Relaxed structures from a DFT study of (CH3)3CNH2 adsorbed on Mo(110) precovered with 3.6 PF3 per nm²

They can include metastable forms and reference structures, such as a clean host or a free molecule. Learned potentials proposed many of the starting structures, and made any amorphous part.

A slab (F12Mo64P4), relaxed in rev-vdW-DF2 with the first 32 atoms held:
80
Lattice="10.9074 0 0 -3.6358 10.2836 0 0 0 22.5" pbc="T T F"
Mo 0 0 6
Mo 2.727 0 6
Mo 5.454 0 6
Mo 8.181 0 6
Mo -0.909 2.571 6
Mo 1.818 2.571 6
Mo 4.545 2.571 6
Mo 7.272 2.571 6
Mo -1.818 5.142 6
Mo 0.909 5.142 6
Mo 3.636 5.142 6
Mo 6.363 5.142 6
Mo -2.727 7.713 6
Mo 0 7.713 6
Mo 2.727 7.713 6
Mo 5.454 7.713 6
Mo 0.909 1.285 8.226
Mo 3.636 1.285 8.226
Mo 6.363 1.285 8.226
Mo 9.089 1.285 8.226
Mo 0 3.856 8.226
Mo 2.727 3.856 8.226
Mo 5.454 3.856 8.226
Mo 8.181 3.856 8.226
Mo -0.909 6.427 8.226
Mo 1.818 6.427 8.226
Mo 4.545 6.427 8.226
Mo 7.272 6.427 8.226
Mo -1.818 8.998 8.226
Mo 0.909 8.998 8.226
Mo 3.636 8.998 8.226
Mo 6.363 8.998 8.226
Mo -0.905 2.59 10.45
Mo 6.351 5.123 10.435
Mo 3.648 5.159 10.436
Mo -0.005 7.695 10.444
Mo 4.536 10.264 10.447
Mo 5.458 0.02 10.451
Mo 10.901 0.003 10.468
Mo 1.807 2.556 10.46
Mo 4.54 2.574 10.475
Mo 7.277 2.567 10.483
Mo 0.917 5.141 10.488
Mo 9.082 5.142 10.486
Mo -2.715 7.726 10.458
Mo 2.72 7.716 10.481
Mo 5.46 7.71 10.475
Mo -0.903 10.281 10.469
Mo 0.927 1.263 12.596
Mo 3.632 1.29 12.635
Mo 6.361 1.291 12.608
Mo 8.162 3.849 12.621
Mo -0.038 3.859 12.626
Mo 5.451 3.874 12.605
Mo -0.872 6.439 12.63
Mo 1.837 6.449 12.614
Mo 4.553 6.418 12.602
Mo -1.832 9.023 12.591
Mo 3.642 9 12.601
Mo 6.363 8.998 12.628
Mo 9.082 1.276 12.651
Mo 2.742 3.836 12.654
Mo 7.265 6.453 12.655
Mo 0.923 9.034 12.656
P 1.996 3.991 14.86
P 8.016 6.453 14.866
P 9.26 1.111 14.999
P 1.12 9.325 14.99
F 0.365 3.912 15.104
F -1.258 6.397 15.104
F 5.285 0.423 15.593
F -0.214 0.973 15.688
F 2.199 5.279 15.766
F 4.925 10.206 15.786
F 8.738 2.29 15.925
F 7.69 5.3 15.902
F 7.791 7.671 15.857
F 2.062 8.386 15.86
F -0.163 9.196 15.918
F 2.343 2.92 15.973

A slab (F12Mo64P4), relaxed in rev-vdW-DF2 with the first 32 atoms held:
80
Lattice="10.9074 0 0 -3.6358 10.2836 0 0 0 22.5" pbc="T T F"
Mo 0 0 6
Mo 2.727 0 6
Mo 5.454 0 6
Mo 8.181 0 6
Mo -0.909 2.571 6
Mo 1.818 2.571 6
Mo 4.545 2.571 6
Mo 7.272 2.571 6
Mo -1.818 5.142 6
Mo 0.909 5.142 6
Mo 3.636 5.142 6
Mo 6.363 5.142 6
Mo -2.727 7.713 6
Mo 0 7.713 6
Mo 2.727 7.713 6
Mo 5.454 7.713 6
Mo 0.909 1.285 8.226
Mo 3.636 1.285 8.226
Mo 6.363 1.285 8.226
Mo 9.089 1.285 8.226
Mo 0 3.856 8.226
Mo 2.727 3.856 8.226
Mo 5.454 3.856 8.226
Mo 8.181 3.856 8.226
Mo -0.909 6.427 8.226
Mo 1.818 6.427 8.226
Mo 4.545 6.427 8.226
Mo 7.272 6.427 8.226
Mo -1.818 8.998 8.226
Mo 0.909 8.998 8.226
Mo 3.636 8.998 8.226
Mo 6.363 8.998 8.226
Mo 1.812 2.551 10.443
Mo 7.265 2.551 10.443
Mo -0.006 7.693 10.443
Mo 5.448 7.693 10.443
Mo 0.002 0.016 10.454
Mo 5.456 0.016 10.455
Mo 4.53 2.581 10.487
Mo 9.984 2.581 10.487
Mo 0.921 5.133 10.479
Mo 6.375 5.133 10.478
Mo -1.816 5.158 10.455
Mo 3.638 5.158 10.455
Mo 2.712 7.723 10.487
Mo 8.166 7.723 10.487
Mo -0.897 10.275 10.478
Mo 4.557 10.275 10.479
Mo 0.939 1.287 12.574
Mo 3.623 1.314 12.65
Mo 6.393 1.289 12.574
Mo 9.077 1.314 12.649
Mo -0.001 3.859 12.611
Mo 5.453 3.859 12.611
Mo -0.879 6.431 12.574
Mo 4.575 6.429 12.574
Mo 1.805 6.456 12.649
Mo 7.259 6.456 12.65
Mo -1.818 9.001 12.611
Mo 3.635 9 12.61
Mo 2.743 3.878 12.667
Mo 8.197 3.879 12.667
Mo 0.926 9.021 12.667
Mo 6.379 9.019 12.667
P 2.535 4.525 14.904
P 8.01 4.536 14.903
P 0.744 9.676 14.904
P 6.167 9.664 14.904
F 3.771 0.874 15.24
F 9.221 0.873 15.236
F 1.952 6.018 15.236
F 7.406 6.02 15.235
F -1.632 4.696 15.849
F 2.013 9.84 15.845
F 1.589 3.763 15.923
F 7.092 3.764 15.94
F 3.79 4.657 15.867
F -0.167 8.899 15.943
F 5.218 8.902 15.92
F 7.42 9.792 15.871

A slab (F12Mo64P4), relaxed in rev-vdW-DF2 with the first 32 atoms held:
80
Lattice="10.9074 0 0 -3.6358 10.2836 0 0 0 22.5" pbc="T T F"
Mo 0 0 6
Mo 2.727 0 6
Mo 5.454 0 6
Mo 8.181 0 6
Mo -0.909 2.571 6
Mo 1.818 2.571 6
Mo 4.545 2.571 6
Mo 7.272 2.571 6
Mo -1.818 5.142 6
Mo 0.909 5.142 6
Mo 3.636 5.142 6
Mo 6.363 5.142 6
Mo -2.727 7.713 6
Mo 0 7.713 6
Mo 2.727 7.713 6
Mo 5.454 7.713 6
Mo 0.909 1.285 8.226
Mo 3.636 1.285 8.226
Mo 6.363 1.285 8.226
Mo 9.089 1.285 8.226
Mo 0 3.856 8.226
Mo 2.727 3.856 8.226
Mo 5.454 3.856 8.226
Mo 8.181 3.856 8.226
Mo -0.909 6.427 8.226
Mo 1.818 6.427 8.226
Mo 4.545 6.427 8.226
Mo 7.272 6.427 8.226
Mo -1.818 8.998 8.226
Mo 0.909 8.998 8.226
Mo 3.636 8.998 8.226
Mo 6.363 8.998 8.226
Mo -0.898 2.591 10.439
Mo 1.807 2.551 10.439
Mo -2.716 7.733 10.439
Mo -0.011 7.693 10.439
Mo 5.461 0.016 10.456
Mo 10.899 0.003 10.481
Mo 4.536 2.573 10.477
Mo 7.281 2.569 10.477
Mo 0.918 5.139 10.481
Mo 6.356 5.127 10.455
Mo 9.081 5.145 10.481
Mo 3.643 5.157 10.456
Mo 2.718 7.715 10.477
Mo 5.463 7.711 10.477
Mo -0.9 10.281 10.481
Mo 4.538 10.269 10.456
Mo 0.896 1.301 12.602
Mo 3.621 1.266 12.623
Mo 6.325 1.301 12.614
Mo 0.013 3.842 12.602
Mo 5.492 3.842 12.614
Mo 8.195 3.876 12.623
Mo -0.922 6.443 12.602
Mo 1.804 6.408 12.623
Mo 4.506 6.443 12.614
Mo -1.805 8.983 12.602
Mo 3.674 8.984 12.614
Mo 6.377 9.018 12.623
Mo 9.103 1.282 12.657
Mo 2.714 3.861 12.657
Mo 7.285 6.423 12.657
Mo 0.896 9.003 12.657
P 8.368 1.634 14.84
P 3.448 3.511 14.841
P 6.55 6.775 14.84
P 1.631 8.653 14.841
F 6.768 1.416 15.14
F 5.049 3.728 15.14
F 4.95 6.557 15.14
F 3.232 8.87 15.14
F 3.374 2.086 15.563
F 8.441 3.06 15.56
F 1.557 7.228 15.563
F 6.623 8.202 15.56
F 8.856 0.785 16.084
F 2.961 4.362 16.083
F 7.038 5.927 16.084
F 1.144 9.504 16.083

A slab (F12Mo64P4), relaxed in rev-vdW-DF2 with the first 32 atoms held:
80
Lattice="10.9074 0 0 -3.6358 10.2836 0 0 0 22.5" pbc="T T F"
Mo 0 0 6
Mo 2.727 0 6
Mo 5.454 0 6
Mo 8.181 0 6
Mo -0.909 2.571 6
Mo 1.818 2.571 6
Mo 4.545 2.571 6
Mo 7.272 2.571 6
Mo -1.818 5.142 6
Mo 0.909 5.142 6
Mo 3.636 5.142 6
Mo 6.363 5.142 6
Mo -2.727 7.713 6
Mo 0 7.713 6
Mo 2.727 7.713 6
Mo 5.454 7.713 6
Mo 0.909 1.285 8.226
Mo 3.636 1.285 8.226
Mo 6.363 1.285 8.226
Mo 9.089 1.285 8.226
Mo 0 3.856 8.226
Mo 2.727 3.856 8.226
Mo 5.454 3.856 8.226
Mo 8.181 3.856 8.226
Mo -0.909 6.427 8.226
Mo 1.818 6.427 8.226
Mo 4.545 6.427 8.226
Mo 7.272 6.427 8.226
Mo -1.818 8.998 8.226
Mo 0.909 8.998 8.226
Mo 3.636 8.998 8.226
Mo 6.363 8.998 8.226
Mo 5.457 0.021 10.44
Mo 7.268 2.55 10.44
Mo 3.639 5.163 10.44
Mo 5.45 7.692 10.44
Mo 0.006 0.014 10.458
Mo 1.812 2.557 10.458
Mo 4.531 2.58 10.481
Mo 9.986 2.579 10.482
Mo 0.921 5.133 10.482
Mo 6.377 5.133 10.481
Mo -1.812 5.156 10.458
Mo -0.006 7.699 10.458
Mo 2.713 7.722 10.481
Mo 8.168 7.721 10.482
Mo -0.896 10.275 10.482
Mo 4.559 10.275 10.481
Mo 0.909 1.285 12.57
Mo 6.363 1.285 12.576
Mo 0 3.857 12.628
Mo 5.453 3.856 12.596
Mo -0.909 6.427 12.57
Mo 4.545 6.427 12.576
Mo -1.818 8.998 12.628
Mo 3.636 8.998 12.596
Mo 3.661 1.267 12.651
Mo 9.065 1.304 12.651
Mo 2.702 3.842 12.666
Mo 8.205 3.87 12.666
Mo 1.843 6.409 12.651
Mo 7.247 6.446 12.651
Mo 0.885 8.985 12.666
Mo 6.387 9.012 12.666
P 2.879 3.176 14.899
P 8.013 4.531 14.9
P 1.073 8.322 14.9
P 6.206 9.676 14.9
F 9.219 0.873 15.224
F 3.506 1.697 15.223
F 7.401 6.016 15.221
F 1.691 6.839 15.221
F 1.609 2.985 15.833
F -1.631 4.704 15.847
F -0.192 8.142 15.843
F -3.433 9.861 15.838
F 7.095 3.764 15.941
F 5.303 8.903 15.948
F 1.985 9.091 15.944
F 3.777 3.95 15.951

A slab (C4F12H11Mo64NP4), relaxed in rev-vdW-DF2 with the first 32 atoms held:
96
Lattice="10.9074 0 0 -3.6358 10.2836 0 0 0 25" pbc="T T F"
Mo 0 0 6
Mo 2.727 0 6
Mo 5.454 0 6
Mo 8.181 0 6
Mo -0.909 2.571 6
Mo 1.818 2.571 6
Mo 4.545 2.571 6
Mo 7.272 2.571 6
Mo -1.818 5.142 6
Mo 0.909 5.142 6
Mo 3.636 5.142 6
Mo 6.363 5.142 6
Mo -2.727 7.713 6
Mo 0 7.713 6
Mo 2.727 7.713 6
Mo 5.454 7.713 6
Mo 0.909 1.285 8.226
Mo 3.636 1.285 8.226
Mo 6.363 1.285 8.226
Mo 9.089 1.285 8.226
Mo 0 3.856 8.226
Mo 2.727 3.856 8.226
Mo 5.454 3.856 8.226
Mo 8.181 3.856 8.226
Mo -0.909 6.427 8.226
Mo 1.818 6.427 8.226
Mo 4.545 6.427 8.226
Mo 7.272 6.427 8.226
Mo -1.818 8.998 8.226
Mo 0.909 8.998 8.226
Mo 3.636 8.998 8.226
Mo 6.363 8.998 8.226
Mo 4.533 2.551 10.442
Mo 9.991 2.576 10.411
Mo 6.375 5.148 10.423
Mo -0.015 7.699 10.45
Mo 4.529 10.261 10.444
Mo -0.001 0.002 10.482
Mo 5.465 0.013 10.462
Mo 1.809 2.569 10.474
Mo 7.268 2.574 10.489
Mo 3.645 5.141 10.472
Mo 9.071 5.145 10.491
Mo 0.918 5.156 10.451
Mo -2.723 7.72 10.465
Mo 2.723 7.719 10.474
Mo 5.472 7.699 10.485
Mo -0.906 10.281 10.476
Mo 0.922 1.301 12.608
Mo 3.625 1.296 12.625
Mo 6.359 1.296 12.617
Mo 9.106 1.318 12.642
Mo 2.726 3.828 12.601
Mo 8.164 3.872 12.611
Mo 1.827 6.428 12.626
Mo 4.562 6.411 12.575
Mo -0.918 6.461 12.578
Mo 0.909 9.049 12.647
Mo 3.666 8.999 12.629
Mo 6.364 8.999 12.593
Mo 5.42 3.824 12.666
Mo 0.049 3.913 12.668
Mo 7.281 6.442 12.746
Mo -1.822 8.992 12.652
P 0.572 4.79 14.747
H -2.611 9.155 14.737
P 1.679 9.269 14.823
P 9.249 1.633 14.963
P 5.001 3.678 14.959
F 1.758 5.955 14.98
N 7.489 6.42 15.044
H 5.918 8.655 15.053
H 8.33 5.847 15.206
F 3.218 8.786 15.173
H 6.704 5.826 15.342
H -1.313 8.054 15.422
F 5.463 0.38 15.59
F 3.836 2.795 15.601
F -0.495 5.659 15.637
C -2.269 8.554 15.624
F 8.991 3.056 15.664
F -0.298 1.323 15.759
F 4.645 5.03 15.78
F 8.31 0.817 15.957
F 6.131 3.225 15.999
F 1.07 3.937 15.999
C 7.543 7.57 16.03
C 6.18 8.244 16.052
F 1.036 8.495 16.064
H 5.38 7.541 16.33
H -2.104 9.305 16.411
H 6.173 9.083 16.759
H -2.055 6.504 17.423
C 7.863 6.983 17.414
H 7.107 6.236 17.7
H 7.859 7.778 18.172

A slab (C4F12H11Mo64NP4), relaxed in rev-vdW-DF2 with the first 32 atoms held:
96
Lattice="10.9074 0 0 -3.6358 10.2836 0 0 0 25" pbc="T T F"
Mo 0 0 6
Mo 2.727 0 6
Mo 5.454 0 6
Mo 8.181 0 6
Mo -0.909 2.571 6
Mo 1.818 2.571 6
Mo 4.545 2.571 6
Mo 7.272 2.571 6
Mo -1.818 5.142 6
Mo 0.909 5.142 6
Mo 3.636 5.142 6
Mo 6.363 5.142 6
Mo -2.727 7.713 6
Mo 0 7.713 6
Mo 2.727 7.713 6
Mo 5.454 7.713 6
Mo 0.909 1.285 8.226
Mo 3.636 1.285 8.226
Mo 6.363 1.285 8.226
Mo 9.089 1.285 8.226
Mo 0 3.856 8.226
Mo 2.727 3.856 8.226
Mo 5.454 3.856 8.226
Mo 8.181 3.856 8.226
Mo -0.909 6.427 8.226
Mo 1.818 6.427 8.226
Mo 4.545 6.427 8.226
Mo 7.272 6.427 8.226
Mo -1.818 8.998 8.226
Mo 0.909 8.998 8.226
Mo 3.636 8.998 8.226
Mo 6.363 8.998 8.226
Mo 1.821 2.572 10.406
Mo 3.649 5.157 10.446
Mo -0.014 7.698 10.445
Mo 2.729 0.001 10.486
Mo 5.47 0.014 10.45
Mo 8.196 0.009 10.46
Mo -0.904 2.571 10.481
Mo 4.539 2.578 10.467
Mo 7.271 2.568 10.463
Mo 0.91 5.136 10.478
Mo 6.368 5.136 10.468
Mo 9.075 5.153 10.48
Mo -2.727 7.724 10.467
Mo 2.704 7.7 10.452
Mo 5.464 7.708 10.5
Mo 7.264 10.265 10.458
Mo 0.923 1.285 12.639
Mo 3.652 1.293 12.629
Mo 6.342 1.286 12.604
Mo 9.048 1.302 12.612
Mo 5.457 3.831 12.594
Mo 0 3.883 12.603
Mo 2.751 3.879 12.642
Mo 8.17 3.859 12.62
Mo -0.905 6.444 12.6
Mo 1.809 6.436 12.608
Mo 4.543 6.413 12.58
Mo -1.803 9.011 12.622
Mo 6.418 8.98 12.625
Mo 7.286 6.407 12.737
Mo 0.904 8.995 12.669
Mo 3.635 9.023 12.673
H 8.65 3.853 14.74
P 0.175 1.597 14.811
P 4.388 8.77 14.84
P 3.165 4.068 14.936
H -0.937 5.909 14.995
N 7.274 6.33 15.041
P 0.606 9.262 14.978
F 9.456 1.379 15.08
F 6.022 8.946 15.147
H 6.283 6.121 15.234
H 7.389 7.317 15.307
H 6.974 3.704 15.464
F 4.643 4.482 15.491
F 0.179 3.02 15.574
C 8.003 4.045 15.638
F -0.878 9.255 15.607
F 4.315 7.386 15.663
F 4.739 0.271 15.765
F 3.023 2.82 15.92
F 2.392 5.104 15.875
C 8.082 5.514 16.024
C -1.386 6.011 16.01
F 1.193 8.195 16.014
F 0.597 0.755 16.091
F 3.971 9.687 16.071
H -1.318 7.061 16.32
H 8.452 3.407 16.413
H -0.757 5.405 16.678
H 6.43 5.353 17.447
C 7.468 5.719 17.417
H 7.471 6.786 17.69
H 8.047 5.172 18.174

A slab (C4F12H11Mo64NP4), relaxed in rev-vdW-DF2 with the first 32 atoms held:
96
Lattice="10.9074 0 0 -3.6358 10.2836 0 0 0 25" pbc="T T F"
Mo 0 0 6
Mo 2.727 0 6
Mo 5.454 0 6
Mo 8.181 0 6
Mo -0.909 2.571 6
Mo 1.818 2.571 6
Mo 4.545 2.571 6
Mo 7.272 2.571 6
Mo -1.818 5.142 6
Mo 0.909 5.142 6
Mo 3.636 5.142 6
Mo 6.363 5.142 6
Mo -2.727 7.713 6
Mo 0 7.713 6
Mo 2.727 7.713 6
Mo 5.454 7.713 6
Mo 0.909 1.285 8.226
Mo 3.636 1.285 8.226
Mo 6.363 1.285 8.226
Mo 9.089 1.285 8.226
Mo 0 3.856 8.226
Mo 2.727 3.856 8.226
Mo 5.454 3.856 8.226
Mo 8.181 3.856 8.226
Mo -0.909 6.427 8.226
Mo 1.818 6.427 8.226
Mo 4.545 6.427 8.226
Mo 7.272 6.427 8.226
Mo -1.818 8.998 8.226
Mo 0.909 8.998 8.226
Mo 3.636 8.998 8.226
Mo 6.363 8.998 8.226
Mo 4.533 2.551 10.442
Mo 9.992 2.576 10.411
Mo 6.375 5.148 10.423
Mo -0.015 7.699 10.45
Mo 4.529 10.261 10.444
Mo -0.001 0.002 10.482
Mo 5.465 0.013 10.462
Mo 1.809 2.569 10.474
Mo 7.269 2.574 10.489
Mo 3.645 5.141 10.472
Mo 9.071 5.145 10.491
Mo 0.918 5.156 10.451
Mo -2.723 7.72 10.464
Mo 2.723 7.719 10.474
Mo 5.472 7.699 10.485
Mo -0.906 10.281 10.476
Mo 0.921 1.301 12.608
Mo 3.625 1.295 12.625
Mo 6.359 1.296 12.617
Mo 9.106 1.318 12.642
Mo 2.726 3.828 12.601
Mo 8.164 3.872 12.611
Mo 1.827 6.428 12.626
Mo 4.562 6.41 12.575
Mo -0.918 6.461 12.578
Mo 0.91 9.048 12.647
Mo 3.665 8.999 12.628
Mo 6.365 8.999 12.593
Mo 5.42 3.824 12.666
Mo 0.049 3.913 12.667
Mo 7.281 6.442 12.747
Mo -1.822 8.992 12.651
P 0.573 4.787 14.748
H -2.608 9.154 14.743
P 1.677 9.267 14.825
P 9.25 1.629 14.963
P 5 3.676 14.958
F 1.758 5.953 14.981
N 7.486 6.419 15.044
H 5.917 8.655 15.057
H 8.327 5.846 15.205
F 3.214 8.782 15.176
H 6.702 5.824 15.341
H -1.314 8.052 15.431
F 5.46 0.377 15.591
F 3.838 2.79 15.599
F -0.494 5.653 15.64
C -2.271 8.551 15.631
F 8.994 3.051 15.666
F -0.297 1.316 15.758
F 4.642 5.028 15.779
F 8.311 0.812 15.956
F 6.131 3.226 15.998
F 1.074 3.932 15.998
C 7.54 7.568 16.033
C 6.178 8.242 16.055
F 1.03 8.493 16.063
H 5.376 7.54 16.33
H -2.108 9.301 16.419
H 6.171 9.079 16.765
H -2.061 6.495 17.424
C 7.858 6.976 17.415
H 7.101 6.228 17.697
H 7.854 7.769 18.176

A slab (C4F12H11Mo64NP4), relaxed in rev-vdW-DF2 with the first 32 atoms held:
96
Lattice="10.9074 0 0 -3.6358 10.2836 0 0 0 25" pbc="T T F"
Mo 0 0 6
Mo 2.727 0 6
Mo 5.454 0 6
Mo 8.181 0 6
Mo -0.909 2.571 6
Mo 1.818 2.571 6
Mo 4.545 2.571 6
Mo 7.272 2.571 6
Mo -1.818 5.142 6
Mo 0.909 5.142 6
Mo 3.636 5.142 6
Mo 6.363 5.142 6
Mo -2.727 7.713 6
Mo 0 7.713 6
Mo 2.727 7.713 6
Mo 5.454 7.713 6
Mo 0.909 1.285 8.226
Mo 3.636 1.285 8.226
Mo 6.363 1.285 8.226
Mo 9.089 1.285 8.226
Mo 0 3.856 8.226
Mo 2.727 3.856 8.226
Mo 5.454 3.856 8.226
Mo 8.181 3.856 8.226
Mo -0.909 6.427 8.226
Mo 1.818 6.427 8.226
Mo 4.545 6.427 8.226
Mo 7.272 6.427 8.226
Mo -1.818 8.998 8.226
Mo 0.909 8.998 8.226
Mo 3.636 8.998 8.226
Mo 6.363 8.998 8.226
Mo -0.907 2.592 10.446
Mo 6.38 5.149 10.426
Mo -0.015 7.697 10.449
Mo 2.734 7.733 10.44
Mo 4.533 10.268 10.434
Mo 5.461 0.014 10.459
Mo 10.905 0.003 10.476
Mo 4.532 2.545 10.456
Mo 1.816 2.566 10.467
Mo 7.271 2.572 10.496
Mo 0.899 5.13 10.455
Mo 3.645 5.138 10.486
Mo 9.067 5.151 10.489
Mo -2.723 7.72 10.473
Mo 5.474 7.697 10.481
Mo -0.904 10.279 10.475
Mo 0.927 1.292 12.586
Mo 3.629 1.295 12.625
Mo 6.369 1.279 12.627
Mo 9.106 1.306 12.65
Mo 0.006 3.857 12.613
Mo 2.729 3.851 12.61
Mo 8.163 3.878 12.628
Mo 4.556 6.421 12.597
Mo -0.913 6.453 12.59
Mo -1.823 9.006 12.639
Mo 0.954 9.025 12.65
Mo 3.642 8.98 12.6
Mo 6.336 9.001 12.591
Mo 5.44 3.83 12.671
Mo 1.811 6.365 12.667
Mo 7.291 6.449 12.743
P 1.046 5.718 14.746
H -2.78 9.273 14.658
P 9.271 1.761 14.937
P 4.906 3.777 14.939
P 1.086 9.749 14.852
N 7.497 6.515 15.039
F 0.605 4.158 15.062
H 5.767 8.648 15.061
H 8.377 6.003 15.197
F 6.037 0.154 15.45
F 3.703 0.586 15.441
H 6.757 5.875 15.353
F -0.363 6.268 15.41
H -1.416 8.288 15.397
F 8.881 3.215 15.532
F 3.441 3.382 15.467
C -2.404 8.731 15.573
F -0.23 1.654 15.707
F 4.986 5.131 15.834
F 8.462 0.945 16.036
F 5.696 2.891 16.002
C 7.487 7.681 16.01
F 1.86 5.89 16.105
C 6.083 8.271 16.057
F 0.884 8.753 16.089
H -2.296 9.522 16.329
H 5.335 7.53 16.374
H 6.052 9.121 16.751
H -2.013 6.717 17.379
C 7.877 7.136 17.392
H 7.176 6.35 17.711
H 7.849 7.941 18.14
